Ba2PbBi2 (Ibam)

Ba2PbBi2 was modelled from Ba2MgBi2 (Ibam; itself a constructed crystal) by replacing Mg by Zn, then replacing Zn by Pb.

The geometry is from r2SCAN (VASP, 520 eV cutoff) under symmetry constraints. Values from PBEsol (GPAW) follow a separate relaxation.

Computing times, on virtual CPUs of a shared Intel Xeon server
Method | k-points | One run
r2SCAN (VASP) | 7×7×7 | not given
PBEsol (GPAW) | 7×7×7 | 10 min on 8 CPUs
HSE06 (VASP) | 2×2×2 | not given
One run is the wall time to compute the 10-atom cell from scratch, at fixed geometry with those k-points, plus any analysis of its bands, orbitals and charges, which differs between methods. Semilocal runs correct the energies, forces and stresses of HSE06 (VASP) for a coarse k-mesh, and a single run's time leaves them out.

Spin-orbit coupling is left out of the properties listed below, though the crystal holds Bi and Pb.

Property | Method and value
Band gap (eV) | r2SCAN gives 0.17, PBEsol gives 0.00
Formation energy (eV/atom) | r2SCAN gives −0.818, PBEsol gives −0.645
Volume per atom (Å³) | r2SCAN gives 43.55, PBEsol gives 41.75

The machine-learned potential SevenNet-l3i5 has no result, as it relaxes the crystal to another structure.

The crystal is orthorhombic (Ibam). Its primitive cell in JSON:
{"lattice_angstrom": [[7.4482, -3.8734, -3.7741], [-7.4482, 3.8734, -3.7741], [7.4482, 3.8734, 3.7741]], "species": ["Pb", "Pb", "Ba", "Ba", "Ba", "Ba", "Bi", "Bi", "Bi", "Bi"], "fractional": [[0.75, 0.75, 0.0], [0.25, 0.25, 0.0], [0.8621, 0.6958, 0.5578], [0.1379, 0.3042, 0.4422], [0.6379, 0.1958, 0.8337], [0.3621, 0.8042, 0.1663], [0.6242, 0.7375, 0.3617], [0.3758, 0.2625, 0.6383], [0.8758, 0.2375, 0.1134], [0.1242, 0.7625, 0.8866]]}